Relaxed structures from a DFT study of these cases:
- a 2-atom Ta cluster on a free monolayer of MoS2, with one top S in 16 missing
- a single Ta adatom on a free monolayer of MoS2, with one top S in 16 missing
- a 3-atom Ta cluster on a free monolayer of MoS2, with one top S in 16 missing
- a 4-atom Ta cluster on a free monolayer of MoS2, with one top S in 16 missing
- a 5-atom Ta cluster on a free monolayer of MoS2, with one top S in 16 missing
- a 6-atom Ta cluster on a free monolayer of MoS2, with one top S in 16 missing

They can include metastable forms and reference structures, such as a clean host or a free molecule. Learned potentials proposed many of the starting structures, and made any amorphous part.

A slab (Mo16S31Ta, net moment 1 μB), relaxed in r2SCAN+rVV10 with the first atom held:
48
Lattice="12.6927 0 0 -6.3464 10.9922 0 0 0 21.7" pbc="T T F"
S 1.587 0.916 2.052
S 6.332 9.076 1.982
S 11.079 0.916 2.051
S -0.014 3.623 2.121
S -1.593 6.314 2.143
S 1.566 6.314 2.143
S 4.751 6.319 2.131
S 7.915 6.319 2.131
S -3.124 9.02 2.067
S 3.095 9.02 2.065
S 4.75 0.831 2.162
S 7.915 0.831 2.161
S 3.182 3.578 2.164
S 6.332 3.574 2.174
S 9.484 3.578 2.164
S -0.014 9.077 2.159
Mo -4.775 10.017 3.503
Mo 4.746 10.016 3.501
Mo -0.014 1.767 3.634
Mo 6.333 7.319 3.647
Mo 3.154 1.731 3.702
Mo 6.333 1.741 3.728
Mo 9.511 1.731 3.701
Mo -1.603 4.491 3.703
Mo 1.576 4.492 3.703
Mo 4.758 4.505 3.72
Mo 7.908 4.505 3.719
Mo -3.198 7.226 3.675
Mo -0.014 7.237 3.705
Mo 3.171 7.227 3.675
Mo -1.619 9.984 3.698
Mo 1.59 9.984 3.697
S 1.471 0.73 5.227
S 11.194 0.727 5.227
S -0.014 3.562 5.236
S -1.614 6.327 5.25
S 1.587 6.328 5.25
S 4.79 6.404 5.245
S 7.875 6.403 5.245
S -3.317 9.066 5.192
S 3.29 9.067 5.192
S 4.731 0.812 5.266
S 7.935 0.812 5.266
S 3.159 3.57 5.263
S 6.333 3.585 5.282
S 9.507 3.57 5.263
S -0.014 9.074 5.255
Ta 6.33 9.56 5.495

A slab (Mo16S31Ta, net moment 1 μB), relaxed in r2SCAN+rVV10 with the first atom held:
48
Lattice="12.6927 0 0 -6.3464 10.9922 0 0 0 21.7" pbc="T T F"
S 1.587 0.916 2.052
S 6.395 9.033 2.033
S 8.032 6.238 2.091
S 4.674 6.263 2.052
S -3.059 9.012 2.091
S 4.8 0.799 2.172
S 7.976 0.791 2.203
S 11.131 0.785 2.173
S 6.381 3.538 2.171
S 9.542 3.518 2.199
S -0.005 3.583 2.162
S 3.181 3.559 2.15
S -1.56 6.297 2.187
S 1.569 6.307 2.162
S 0.051 9.064 2.199
S 3.212 9.054 2.173
Mo 6.354 7.131 3.517
Mo -4.671 10.018 3.516
Mo 0.016 1.736 3.694
Mo 3.179 1.73 3.692
Mo 6.376 1.715 3.739
Mo -1.576 4.47 3.745
Mo 1.596 4.474 3.717
Mo 4.764 4.476 3.692
Mo 7.957 4.466 3.728
Mo -3.164 7.223 3.704
Mo 0.014 7.224 3.745
Mo 3.178 7.212 3.694
Mo 4.882 9.906 3.695
Mo -1.563 9.963 3.728
Mo 9.561 1.692 3.757
Mo 1.642 9.96 3.757
S 1.567 0.754 5.207
S 4.804 6.36 5.207
S 11.209 0.727 5.278
S 4.761 0.815 5.268
S 7.967 0.796 5.312
S 0.021 3.549 5.277
S 9.537 3.544 5.301
S 3.19 3.555 5.262
S 6.348 3.564 5.268
S -1.59 6.314 5.286
S 1.61 6.301 5.277
S 7.884 6.401 5.285
S 3.302 9.016 5.278
S -3.274 9.059 5.285
S 0.026 9.055 5.301
Ta 6.908 8.736 5.419

A slab (Mo16S31Ta, net moment 1 μB), relaxed in PBEsol with the first atom held:
48
Lattice="12.6927 0 0 -6.3464 10.9922 0 0 0 21.7" pbc="T T F"
S 1.587 0.916 2.052
S 6.328 9.063 1.984
S 11.069 0.916 2.053
S -0.018 3.62 2.126
S 4.748 6.307 2.139
S 7.909 6.307 2.139
S -3.121 9.007 2.072
S 3.085 9.006 2.072
S 4.746 0.821 2.172
S 7.911 0.822 2.172
S 3.179 3.569 2.172
S 6.329 3.563 2.184
S 9.479 3.569 2.172
S -1.596 6.306 2.151
S 1.561 6.306 2.151
S -0.018 9.068 2.17
Mo -4.777 10.009 3.493
Mo 4.74 10.009 3.493
Mo -0.017 1.756 3.626
Mo 6.328 7.31 3.643
Mo 3.147 1.724 3.702
Mo 6.329 1.73 3.731
Mo 9.51 1.724 3.703
Mo -1.608 4.481 3.702
Mo 1.572 4.481 3.702
Mo 4.753 4.496 3.721
Mo 7.904 4.496 3.721
Mo -3.203 7.217 3.675
Mo -0.018 7.228 3.706
Mo 3.167 7.217 3.675
Mo -1.625 9.973 3.701
Mo 1.59 9.973 3.702
S 1.454 0.709 5.212
S 11.203 0.709 5.211
S -0.018 3.548 5.224
S -1.619 6.317 5.241
S 1.583 6.317 5.241
S 4.788 6.397 5.236
S 7.869 6.397 5.236
S -3.33 9.057 5.181
S -0.018 9.065 5.249
S 3.295 9.057 5.182
S 4.724 0.803 5.26
S 7.933 0.803 5.261
S 3.153 3.56 5.256
S 6.328 3.576 5.276
S 9.504 3.561 5.256
Ta 6.327 9.553 5.472

A slab (Mo16S31Ta, net moment 1 μB), relaxed in rev-vdW-DF2 with the first atom held:
48
Lattice="12.6927 0 0 -6.3464 10.9922 0 0 0 21.7" pbc="T T F"
S 1.587 0.916 2.052
S 6.332 9.076 1.979
S 11.077 0.918 2.05
S -0.014 3.628 2.117
S -1.593 6.316 2.142
S 1.564 6.316 2.142
S 4.75 6.318 2.129
S 7.914 6.319 2.129
S -3.125 9.024 2.068
S 3.096 9.023 2.067
S 4.749 0.831 2.162
S 7.914 0.831 2.161
S 3.18 3.579 2.162
S 6.332 3.574 2.173
S 9.483 3.58 2.162
S -0.015 9.08 2.161
Mo -4.779 10.015 3.518
Mo 4.749 10.016 3.517
Mo -0.014 1.767 3.643
Mo 3.152 1.734 3.711
Mo 6.332 1.74 3.739
Mo 9.512 1.735 3.71
Mo -1.604 4.492 3.712
Mo 1.575 4.492 3.713
Mo 4.756 4.506 3.73
Mo 7.908 4.506 3.73
Mo -3.199 7.228 3.685
Mo -0.014 7.24 3.716
Mo 3.17 7.228 3.685
Mo 6.332 7.321 3.654
Mo -1.621 9.986 3.713
Mo 1.592 9.986 3.712
S 11.201 0.725 5.25
S -3.319 9.065 5.218
S 3.291 9.065 5.217
S 1.462 0.725 5.251
S 4.728 0.815 5.29
S 7.936 0.815 5.29
S -0.015 3.562 5.257
S 3.156 3.571 5.285
S 6.332 3.586 5.304
S 9.507 3.571 5.285
S -1.615 6.328 5.271
S 1.586 6.329 5.271
S 4.789 6.406 5.266
S 7.874 6.406 5.266
S -0.014 9.075 5.279
Ta 6.33 9.541 5.514

A slab (Mo16S31Ta2, net moment 2 μB), relaxed in r2SCAN+rVV10 with the first atom held:
49
Lattice="12.6927 0 0 -6.3464 10.9922 0 0 0 21.7" pbc="T T F"
S 1.587 0.916 2.052
S 6.333 9.082 2.036
S 4.752 0.86 2.127
S 7.915 0.86 2.127
S 11.079 0.916 2.052
S -0.013 3.617 2.116
S 3.186 3.608 2.139
S 6.333 3.607 2.14
S 9.48 3.608 2.139
S -1.591 6.327 2.112
S 1.564 6.327 2.112
S -3.129 9.043 2.052
S 3.103 9.042 2.052
S -0.013 9.091 2.116
S 4.766 6.369 2.161
S 7.901 6.369 2.161
Mo -4.739 10.025 3.516
Mo 4.713 10.025 3.516
Mo -0.013 1.762 3.635
Mo 3.162 1.762 3.678
Mo 6.333 1.768 3.695
Mo 9.504 1.761 3.677
Mo -1.605 4.511 3.681
Mo 1.579 4.511 3.682
Mo 4.772 4.514 3.701
Mo 7.895 4.514 3.701
Mo -3.161 7.272 3.672
Mo -0.013 7.255 3.671
Mo 3.135 7.272 3.672
Mo 6.333 7.367 3.709
Mo -1.603 10.003 3.663
Mo 1.577 10.003 3.663
S 1.526 0.775 5.211
S 4.742 0.833 5.23
S 7.924 0.833 5.23
S 11.14 0.775 5.211
S -0.013 3.575 5.216
S 3.162 3.59 5.239
S 9.505 3.59 5.239
S -1.589 6.345 5.231
S 1.562 6.345 5.231
S -3.265 9.1 5.192
S -0.013 9.091 5.227
S 3.239 9.1 5.192
S 6.333 3.595 5.271
S 4.74 6.417 5.259
S 7.926 6.417 5.259
Ta 6.333 9.663 5.614
Ta 6.333 7.48 6.723

A slab (Mo16S31Ta2), relaxed in r2SCAN+rVV10 with the first atom held:
49
Lattice="12.6927 0 0 -6.3464 10.9922 0 0 0 21.7" pbc="T T F"
S 1.587 0.916 2.052
S 11.091 0.923 2.046
S 7.928 6.387 2.037
S 6.327 9.147 2.004
S -3.168 9.151 2.019
S 4.747 0.917 2.102
S 7.909 0.916 2.1
S 0.02 3.663 2.112
S 6.304 3.674 2.149
S 9.506 3.655 2.088
S -1.579 6.392 2.062
S 1.59 6.394 2.146
S 4.748 6.379 2.13
S 3.143 9.125 2.067
S -0.012 9.155 2.075
S 3.178 3.659 2.179
Mo -4.788 10.036 3.536
Mo 4.757 10.066 3.543
Mo -0.012 1.8 3.63
Mo 9.516 1.818 3.637
Mo -1.595 4.57 3.641
Mo 7.929 4.579 3.646
Mo -3.18 7.323 3.59
Mo -0.047 7.343 3.645
Mo 6.384 7.368 3.574
Mo -1.611 10.059 3.626
Mo 1.573 10.067 3.639
Mo 3.148 1.763 3.672
Mo 6.33 1.823 3.671
Mo 1.568 4.562 3.71
Mo 4.744 4.596 3.74
Mo 3.183 7.34 3.682
S -3.261 9.134 5.148
S 1.507 0.775 5.174
S 11.126 0.838 5.168
S 4.75 0.858 5.212
S 7.936 0.901 5.202
S -0.048 3.616 5.211
S 6.376 3.655 5.238
S 9.518 3.652 5.198
S -1.638 6.412 5.179
S 1.484 6.473 5.239
S 7.948 6.465 5.156
S -0.033 9.174 5.196
S 3.224 9.207 5.186
S 3.148 3.52 5.278
S 4.948 6.664 5.261
Ta 3.28 5.553 6.418
Ta 3.438 5.683 8.8

A slab (Mo16S31Ta2), relaxed in r2SCAN+rVV10 with the first atom held:
49
Lattice="12.6927 0 0 -6.3464 10.9922 0 0 0 21.7" pbc="T T F"
S 1.587 0.916 2.052
S 6.299 9.087 1.922
S 0.074 9.082 2.004
S 3.179 9.145 2.014
S -3.192 9.161 2.042
S 7.946 0.94 2.111
S 11.096 0.944 2.059
S 4.774 0.978 2.066
S -0.018 3.642 2.149
S 3.183 3.625 2.137
S -1.597 6.414 2.148
S 1.606 6.353 2.083
S 4.79 6.36 2.069
S 7.942 6.396 2.114
S 6.383 3.661 2.157
S 9.523 3.683 2.161
Mo -4.887 10.035 3.491
Mo -1.499 10.088 3.5
Mo 4.8 10.074 3.508
Mo 0.051 7.326 3.635
Mo 3.203 7.318 3.6
Mo 6.356 7.387 3.56
Mo 1.613 10.062 3.603
Mo 0.005 1.764 3.66
Mo 3.159 1.775 3.667
Mo 6.36 1.816 3.686
Mo 9.537 1.823 3.683
Mo 1.598 4.546 3.682
Mo -1.587 4.566 3.721
Mo 4.773 4.558 3.683
Mo 7.945 4.585 3.729
Mo -3.21 7.415 3.66
S 3.272 9.158 5.121
S 4.727 0.815 5.229
S 11.152 0.799 5.188
S 7.956 0.867 5.209
S 0.021 3.603 5.234
S 3.175 3.615 5.234
S 1.639 6.412 5.189
S -1.566 6.497 5.198
S 4.796 6.482 5.161
S 7.843 6.563 5.219
S -0.003 9.161 5.153
S 1.584 0.683 5.26
S 6.343 3.645 5.257
S 9.533 3.643 5.276
Ta -3.154 9.771 5.557
Ta -3.204 7.424 6.715
S -3.061 9.265 8.017

A slab (Mo16S31Ta2), relaxed in PBEsol with the first atom held:
49
Lattice="12.6927 0 0 -6.3464 10.9922 0 0 0 21.7" pbc="T T F"
S 1.587 0.916 2.052
S -3.123 9.043 2.032
S 3.084 9.043 2.032
S 6.327 9.083 2.021
S 4.747 0.867 2.13
S 7.906 0.868 2.129
S 11.067 0.918 2.051
S -0.019 3.602 2.116
S 3.183 3.604 2.143
S 6.327 3.61 2.143
S 9.471 3.605 2.143
S -1.585 6.311 2.093
S 1.547 6.311 2.093
S 4.754 6.362 2.14
S 7.9 6.362 2.14
S -0.019 9.093 2.105
Mo -4.731 10.016 3.496
Mo 4.692 10.017 3.495
Mo -0.019 1.747 3.628
Mo -0.019 7.25 3.647
Mo -3.148 7.269 3.638
Mo 3.11 7.269 3.637
Mo -1.608 10.002 3.647
Mo 1.569 10.002 3.647
Mo 3.155 1.76 3.675
Mo 6.327 1.776 3.692
Mo 9.499 1.761 3.674
Mo -1.609 4.507 3.669
Mo 1.57 4.506 3.669
Mo 4.769 4.522 3.699
Mo 7.885 4.523 3.699
Mo 6.327 7.361 3.668
S 1.518 0.752 5.19
S 4.737 0.83 5.215
S 7.918 0.83 5.214
S 11.136 0.753 5.19
S -0.019 3.565 5.196
S 3.156 3.593 5.224
S 9.498 3.594 5.223
S -1.59 6.344 5.202
S 1.552 6.344 5.202
S 4.728 6.458 5.205
S 7.926 6.459 5.205
S -3.267 9.088 5.162
S -0.019 9.086 5.199
S 3.229 9.088 5.162
S 6.327 3.604 5.264
Ta 6.326 9.631 5.563
Ta 6.327 7.411 6.644

A slab (Mo16S31Ta2, net moment 2 μB), relaxed in rev-vdW-DF2 with the first atom held:
49
Lattice="12.6927 0 0 -6.3464 10.9922 0 0 0 21.7" pbc="T T F"
S 1.587 0.916 2.052
S 6.332 9.085 2.038
S 4.75 0.862 2.128
S 7.914 0.862 2.127
S 11.077 0.917 2.051
S -0.014 3.621 2.114
S 3.185 3.611 2.138
S 6.332 3.609 2.139
S 9.479 3.611 2.138
S -1.592 6.333 2.109
S 1.564 6.333 2.109
S -3.132 9.049 2.053
S 3.104 9.049 2.052
S -0.014 9.096 2.118
S 4.768 6.373 2.158
S 7.897 6.373 2.159
Mo -4.74 10.027 3.531
Mo 4.711 10.027 3.531
Mo -0.014 1.764 3.644
Mo 3.16 1.764 3.689
Mo 6.332 1.772 3.706
Mo 9.504 1.765 3.689
Mo -1.607 4.516 3.691
Mo 1.578 4.516 3.691
Mo 4.771 4.518 3.712
Mo 7.894 4.518 3.712
Mo -3.163 7.276 3.68
Mo -0.014 7.259 3.681
Mo 3.135 7.276 3.68
Mo 6.332 7.369 3.72
Mo -1.606 10.005 3.677
Mo 1.578 10.005 3.677
S 1.525 0.782 5.233
S 11.139 0.783 5.232
S -0.014 3.579 5.236
S -3.269 9.101 5.22
S 3.241 9.101 5.22
S 4.741 0.837 5.255
S 7.924 0.837 5.254
S 3.16 3.594 5.261
S 6.332 3.597 5.294
S 9.504 3.594 5.261
S -1.59 6.349 5.253
S 1.562 6.349 5.253
S 4.736 6.418 5.277
S 7.928 6.418 5.277
S -0.014 9.094 5.251
Ta 6.332 9.661 5.642
Ta 6.332 7.463 6.753

A slab (Mo16S31Ta2, net moment 2 μB), relaxed in PBEsol with the first atom held:
49
Lattice="12.6927 0 0 -6.3464 10.9922 0 0 0 21.7" pbc="T T F"
S 1.587 0.916 2.052
S 7.913 6.383 2.04
S 6.332 9.132 2.027
S -3.206 9.173 2.044
S 4.741 0.916 2.109
S 7.913 0.908 2.116
S 11.081 0.895 2.067
S 9.5 3.642 2.091
S 0.012 3.68 2.105
S -1.597 6.406 2.064
S 4.726 6.356 2.132
S 3.195 9.14 2.12
S -0.011 9.163 2.084
S 3.17 3.658 2.184
S 6.29 3.665 2.15
S 1.592 6.405 2.159
Mo -0.016 1.813 3.615
Mo 9.516 1.812 3.647
Mo -1.607 4.576 3.632
Mo 7.92 4.57 3.636
Mo -3.203 7.331 3.584
Mo -0.058 7.348 3.639
Mo 6.342 7.332 3.564
Mo -4.85 10.098 3.556
Mo -1.62 10.066 3.624
Mo 1.579 10.067 3.648
Mo 4.84 10.088 3.599
Mo 3.139 1.769 3.672
Mo 6.325 1.817 3.67
Mo 1.559 4.562 3.708
Mo 4.729 4.583 3.741
Mo 3.192 7.332 3.7
S 7.932 6.449 5.128
S -3.29 9.16 5.121
S 1.481 0.817 5.186
S 4.744 0.858 5.205
S 7.932 0.898 5.204
S 11.147 0.87 5.185
S -0.06 3.627 5.195
S 6.365 3.648 5.226
S 9.51 3.655 5.185
S -1.657 6.42 5.161
S 1.456 6.478 5.239
S -0.041 9.176 5.187
S 3.241 9.214 5.184
S 3.133 3.515 5.27
S 4.955 6.665 5.267
Ta 3.272 5.547 6.387
Ta 3.561 5.593 8.737

A slab (Mo16S31Ta2, net moment 2 μB), relaxed in rev-vdW-DF2 with the first atom held:
49
Lattice="12.6927 0 0 -6.3464 10.9922 0 0 0 21.7" pbc="T T F"
S 1.587 0.916 2.052
S 7.921 6.382 2.038
S 6.331 9.137 2.008
S -3.202 9.175 2.047
S 4.744 0.917 2.113
S 7.911 0.908 2.121
S 11.081 0.898 2.067
S 9.5 3.644 2.095
S 0.009 3.682 2.105
S -1.592 6.407 2.069
S 4.728 6.36 2.121
S 3.193 9.146 2.12
S -0.008 9.165 2.092
S 3.167 3.656 2.181
S 6.292 3.665 2.152
S 1.592 6.406 2.16
Mo -0.015 1.818 3.637
Mo -3.2 7.332 3.605
Mo 6.345 7.342 3.57
Mo -4.859 10.095 3.573
Mo -1.619 10.067 3.649
Mo 4.85 10.088 3.616
Mo 3.14 1.769 3.691
Mo 6.325 1.82 3.695
Mo 9.516 1.813 3.67
Mo -1.607 4.578 3.655
Mo 1.558 4.564 3.724
Mo 7.919 4.572 3.658
Mo -0.05 7.347 3.663
Mo 3.194 7.334 3.714
Mo 1.579 10.069 3.675
Mo 4.726 4.59 3.752
S 1.48 0.814 5.225
S 4.742 0.861 5.248
S 7.933 0.902 5.248
S 11.15 0.869 5.224
S -0.057 3.632 5.237
S 9.509 3.657 5.227
S -1.652 6.423 5.204
S 7.929 6.457 5.165
S -3.296 9.16 5.161
S -0.039 9.172 5.232
S 3.247 9.211 5.223
S 3.128 3.523 5.306
S 6.36 3.657 5.267
S 1.471 6.471 5.292
S 4.959 6.675 5.289
Ta 3.315 5.548 6.476
Ta 3.743 5.558 8.815

A slab (Mo16S31Ta3, net moment 1 μB), relaxed in r2SCAN+rVV10 with the first atom held:
50
Lattice="12.6927 0 0 -6.3464 10.9922 0 0 0 21.7" pbc="T T F"
S 1.587 0.916 2.052
S 11.109 1.07 1.874
S 3.065 9.119 1.873
S 4.723 0.961 2.02
S 7.884 0.97 1.955
S 0.013 3.698 1.999
S 3.175 3.688 2.046
S 6.312 3.713 2.021
S 9.481 3.734 1.975
S -1.577 6.431 1.962
S 1.585 6.421 1.998
S 7.902 6.474 2.023
S -3.218 9.193 2.022
S -0.055 9.196 1.973
S 6.346 9.186 1.991
S 4.78 6.448 2.051
Mo 4.639 10.174 3.286
Mo -0.012 1.858 3.542
Mo 9.493 1.877 3.494
Mo -1.594 4.61 3.535
Mo -3.152 7.341 3.526
Mo -0.007 7.358 3.534
Mo 3.165 7.361 3.542
Mo 1.557 10.115 3.493
Mo 3.163 1.855 3.605
Mo 6.327 1.869 3.563
Mo 1.58 4.609 3.575
Mo 4.756 4.614 3.604
Mo 7.903 4.614 3.562
Mo 6.339 7.419 3.61
Mo -4.818 10.074 3.608
Mo -1.606 10.124 3.559
S 11.085 0.895 5.025
S 3.205 9.227 5.024
S 4.758 0.942 5.141
S 7.934 0.941 5.067
S -0.023 3.687 5.103
S 6.344 3.691 5.141
S 9.51 3.676 5.082
S -1.566 6.426 5.092
S 1.577 6.458 5.102
S 8.013 6.459 5.14
S -3.146 9.107 5.14
S 0.009 9.201 5.08
S 1.535 0.881 5.187
S 3.153 3.7 5.155
S 4.781 6.509 5.185
Ta 5.732 9.545 5.618
Ta 6.647 7.519 6.779
Ta -4.747 9.748 6.783

A slab (Mo16S31Ta3, net moment 1 μB), relaxed in r2SCAN+rVV10 with the first atom held:
50
Lattice="12.6927 0 0 -6.3464 10.9922 0 0 0 21.7" pbc="T T F"
S 1.587 0.916 2.052
S 11.127 1.034 1.913
S 4.743 6.417 1.94
S 8.021 6.419 1.913
S 3.147 9.188 1.943
S 6.376 9.208 1.947
S 4.752 0.941 2.032
S 7.924 0.949 1.998
S 0.042 3.735 1.967
S 3.203 3.68 2.018
S 6.345 3.684 1.998
S 9.543 3.708 1.969
S -1.529 6.457 1.968
S 1.615 6.458 1.996
S 0.006 9.222 2.019
S -3.194 9.203 2.051
Mo 6.39 7.322 3.404
Mo 4.754 10.165 3.405
Mo -0.013 1.918 3.526
Mo 9.535 1.879 3.518
Mo -1.552 4.629 3.526
Mo 7.956 4.617 3.519
Mo -3.128 7.319 3.529
Mo 3.209 7.377 3.529
Mo 3.184 1.863 3.594
Mo 6.35 1.864 3.573
Mo 1.616 4.628 3.553
Mo 4.791 4.624 3.558
Mo 0.032 7.374 3.554
Mo -4.833 10.059 3.62
Mo -1.577 10.115 3.594
Mo 1.616 10.125 3.558
S 11.141 0.932 5.053
S 1.507 0.975 5.129
S 7.967 0.969 5.103
S 0.014 3.729 5.098
S 3.198 3.718 5.121
S 6.384 3.711 5.103
S 9.544 3.708 5.079
S -1.548 6.435 5.099
S 1.63 6.466 5.098
S 4.828 6.526 5.122
S 7.937 6.482 5.053
S -3.183 9.105 5.127
S 0.036 9.199 5.121
S 3.283 9.206 5.122
S 4.763 0.948 5.151
Ta 5.761 8.847 5.532
Ta -4.663 10.153 6.679
Ta 6.388 9.154 7.981

A slab (Mo16S31Ta3, net moment 1 μB), relaxed in r2SCAN+rVV10 with the first atom held:
50
Lattice="12.6927 0 0 -6.3464 10.9922 0 0 0 21.7" pbc="T T F"
S 1.587 0.916 2.052
S 4.791 0.832 2.137
S -0.02 3.618 2.106
S 3.172 3.59 2.108
S 6.37 3.567 2.137
S -1.593 6.341 2.135
S 1.551 6.34 2.107
S 4.694 6.301 2.052
S 7.971 6.301 2.08
S -3.124 9.071 2.081
S 6.338 9.09 2.086
S 7.963 0.824 2.172
S 11.128 0.8 2.192
S 9.511 3.564 2.158
S 0.017 9.105 2.158
S 3.218 9.086 2.191
Mo 6.322 7.205 3.543
Mo -4.732 10.047 3.543
Mo 6.364 1.747 3.712
Mo 9.53 1.747 3.733
Mo 0.035 1.802 3.666
Mo 3.179 1.761 3.657
Mo -1.595 4.511 3.693
Mo 1.574 4.512 3.665
Mo 4.759 4.499 3.657
Mo 7.923 4.508 3.697
Mo 3.15 7.201 3.667
Mo -3.187 7.261 3.668
Mo -0.01 7.257 3.693
Mo -1.594 10.008 3.697
Mo 1.6 9.997 3.733
Mo 4.855 9.944 3.76
S 1.573 0.814 5.193
S 4.748 0.852 5.242
S 0.008 3.613 5.238
S 3.171 3.591 5.218
S 6.331 3.594 5.241
S -1.608 6.349 5.237
S 1.57 6.318 5.238
S 4.777 6.363 5.193
S 7.951 0.83 5.291
S 11.207 0.862 5.27
S 9.516 3.603 5.261
S 7.887 6.41 5.262
S 3.204 8.987 5.267
S -3.26 9.089 5.262
S -0.014 9.082 5.261
Ta 6.954 8.732 5.668
Ta 4.68 10.042 6.815
Ta 6.333 9.062 8.112

A slab (Mo16S31Ta3, net moment 1 μB), relaxed in r2SCAN+rVV10 with the first atom held:
50
Lattice="12.6927 0 0 -6.3464 10.9922 0 0 0 21.7" pbc="T T F"
S 1.587 0.916 2.052
S 4.837 0.841 2.028
S 3.066 9.037 2.025
S 6.295 9.099 1.992
S 7.939 0.876 2.107
S 11.167 0.947 2.092
S 6.35 3.649 2.141
S 3.146 3.733 2.086
S 4.762 6.383 2.129
S -3.135 9.048 2.053
S -0.006 9.077 2.123
S 0 3.585 2.224
S 9.511 3.652 2.151
S -1.611 6.322 2.18
S 1.538 6.329 2.153
S 7.913 6.384 2.152
Mo 3.262 1.824 3.504
Mo -4.792 10.037 3.521
Mo 4.705 10.007 3.46
Mo -1.594 10.027 3.628
Mo 0.093 1.711 3.739
Mo 6.346 1.793 3.66
Mo 9.513 1.809 3.652
Mo -1.613 4.498 3.749
Mo 1.584 4.524 3.736
Mo 4.758 4.559 3.688
Mo 7.917 4.559 3.718
Mo -3.203 7.287 3.698
Mo -0.022 7.268 3.711
Mo 3.15 7.267 3.664
Mo 6.328 7.369 3.669
Mo 1.584 10.021 3.659
S 4.707 0.863 5.202
S 7.922 0.869 5.205
S 3.167 3.538 5.219
S 6.329 3.623 5.239
S 4.765 6.439 5.243
S -0.016 9.132 5.22
S 3.258 9.098 5.168
S -3.226 9.189 5.217
S 11.034 0.808 5.283
S 0.031 3.529 5.344
S 9.486 3.598 5.278
S -1.617 6.367 5.271
S 1.583 6.374 5.257
S 7.878 6.453 5.262
Ta 2.137 0.55 5.575
Ta 6.163 9.841 5.633
Ta 0.066 1.402 6.733
S -5.397 10.48 7.806

A slab (Mo16S31Ta3, net moment 1 μB), relaxed in PBEsol with the first atom held:
50
Lattice="12.6927 0 0 -6.3464 10.9922 0 0 0 21.7" pbc="T T F"
S 1.587 0.916 2.052
S 11.106 1.077 1.873
S 3.054 9.114 1.873
S 4.718 0.962 2.023
S 7.878 0.971 1.956
S 0.01 3.698 1.995
S 3.173 3.687 2.046
S 6.307 3.712 2.023
S 9.476 3.734 1.973
S -1.576 6.429 1.954
S 1.582 6.421 1.995
S 7.894 6.472 2.02
S -3.224 9.198 2.019
S -0.061 9.197 1.973
S 6.349 9.182 1.995
S 4.779 6.447 2.051
Mo 4.633 10.173 3.274
Mo -0.013 1.862 3.533
Mo 9.491 1.878 3.485
Mo -1.598 4.609 3.523
Mo -3.152 7.339 3.509
Mo -0.011 7.358 3.523
Mo 3.16 7.359 3.533
Mo 1.553 10.113 3.485
Mo 3.158 1.858 3.6
Mo 6.324 1.868 3.556
Mo 1.575 4.61 3.565
Mo 4.75 4.616 3.6
Mo 7.902 4.615 3.554
Mo 6.336 7.412 3.603
Mo -4.817 10.077 3.603
Mo -1.612 10.121 3.554
S 11.083 0.889 5.002
S 3.206 9.229 5.001
S 4.754 0.941 5.125
S 7.933 0.939 5.052
S -0.028 3.69 5.084
S 3.146 3.703 5.14
S 6.341 3.691 5.125
S 9.509 3.675 5.064
S -1.569 6.425 5.071
S 1.57 6.458 5.084
S 8.017 6.466 5.115
S -3.156 9.095 5.115
S 0.005 9.198 5.064
S 1.528 0.886 5.167
S 4.775 6.513 5.167
Ta 5.715 9.549 5.597
Ta 6.651 7.518 6.74
Ta -4.751 9.748 6.741

A slab (Mo16S31Ta3, net moment 1 μB), relaxed in rev-vdW-DF2 with the first atom held:
50
Lattice="12.6927 0 0 -6.3464 10.9922 0 0 0 21.7" pbc="T T F"
S 1.587 0.916 2.052
S 11.112 1.061 1.886
S 3.075 9.12 1.886
S 4.728 0.957 2.023
S 7.892 0.966 1.963
S 0.014 3.698 2.002
S 3.178 3.687 2.045
S 6.318 3.71 2.024
S 9.485 3.729 1.982
S -1.574 6.431 1.966
S 1.587 6.422 2.002
S 7.901 6.473 2.033
S -3.219 9.196 2.031
S -0.05 9.195 1.981
S 6.352 9.182 2.008
S 4.786 6.449 2.056
Mo 4.65 10.165 3.322
Mo 9.499 1.873 3.515
Mo -3.148 7.34 3.542
Mo 1.565 10.111 3.514
Mo -0.007 1.862 3.558
Mo 3.166 1.857 3.616
Mo 6.333 1.866 3.577
Mo -1.592 4.608 3.552
Mo 1.582 4.608 3.588
Mo 4.758 4.611 3.618
Mo 7.909 4.611 3.58
Mo -0.005 7.358 3.551
Mo 3.167 7.358 3.558
Mo 6.34 7.414 3.636
Mo -4.815 10.078 3.634
Mo -1.603 10.121 3.578
S 7.938 0.938 5.099
S 11.094 0.896 5.061
S -0.019 3.688 5.13
S 9.516 3.672 5.113
S -1.563 6.425 5.121
S 1.578 6.455 5.13
S 0.014 9.198 5.112
S 3.209 9.22 5.061
S 1.545 0.9 5.205
S 4.761 0.943 5.165
S 3.156 3.699 5.178
S 6.346 3.687 5.167
S 4.774 6.494 5.207
S 8.021 6.456 5.166
S -3.143 9.103 5.165
Ta 5.738 9.541 5.667
Ta 6.671 7.507 6.834
Ta -4.727 9.739 6.835
